Relaxed structures: MoTe2 on WSeTe

In the stack, the two sheets are strained by up to about 3% to share a cell.

The stack (Mo12Se13Te37W13), relaxed in r2SCAN+rVV10:
75
Lattice="12.3011 0 0 -6.1506 10.6531 0 0 0 24.9804" pbc="T T F"
Se 5.204 0.274 6.997
Se 8.516 1.093 6.997
Se -0.473 1.912 6.996
Se 2.839 2.731 6.997
Se 6.151 3.551 6.997
Se 9.462 4.37 6.996
Se 0.473 5.19 6.997
Se 3.786 6.009 6.997
Se 7.096 6.829 6.997
Se -1.892 7.649 6.997
Se 1.419 8.468 6.997
Se 4.731 9.287 6.996
Se -4.259 10.107 6.996
W 0 -0.001 8.611
W 3.312 0.818 8.614
W 6.623 1.639 8.614
W 9.936 2.46 8.612
W 0.948 3.278 8.612
W 4.258 4.097 8.615
W 7.57 4.917 8.615
W -1.419 5.737 8.614
W 1.893 6.556 8.614
W 5.203 7.375 8.614
W -3.785 8.194 8.614
W -0.473 9.014 8.614
W 2.838 9.835 8.613
Te 5.204 0.272 10.478
Te 8.516 1.096 10.473
Te -0.471 1.912 10.468
Te 2.84 2.728 10.474
Te 6.151 3.552 10.478
Te 9.466 4.373 10.475
Te 0.476 5.19 10.476
Te 3.784 6.009 10.478
Te 7.095 6.829 10.477
Te -1.892 7.648 10.478
Te 1.418 8.47 10.478
Te 4.727 9.289 10.471
Te -4.26 10.103 10.473
Te 2.363 0.174 14.394
Te 8.511 0.166 14.393
Te -0.717 1.946 14.398
Te 5.436 1.947 14.389
Te 2.36 3.724 14.392
Te 8.507 3.72 14.391
Te -0.719 5.497 14.391
Te 5.436 5.496 14.389
Te -3.789 7.273 14.389
Te 2.361 7.27 14.389
Te -0.714 9.048 14.388
Te 5.439 9.046 14.395
Mo 0.311 0.17 16.186
Mo 6.46 0.17 16.185
Mo 3.386 1.947 16.185
Mo 9.535 1.945 16.186
Mo 0.309 3.722 16.186
Mo 6.46 3.721 16.186
Mo -2.766 5.497 16.185
Mo 3.386 5.497 16.185
Mo 0.31 7.272 16.184
Mo 6.462 7.271 16.186
Mo -2.765 9.048 16.184
Mo 3.386 9.046 16.185
Te 2.36 0.17 17.979
Te 8.511 0.17 17.979
Te -0.715 1.946 17.979
Te 5.435 1.945 17.978
Te 2.36 3.721 17.978
Te 8.511 3.721 17.978
Te -0.715 5.497 17.978
Te 5.435 5.497 17.978
Te -3.79 7.272 17.978
Te 2.36 7.272 17.978
Te -0.715 9.047 17.978
Te 5.436 9.048 17.978
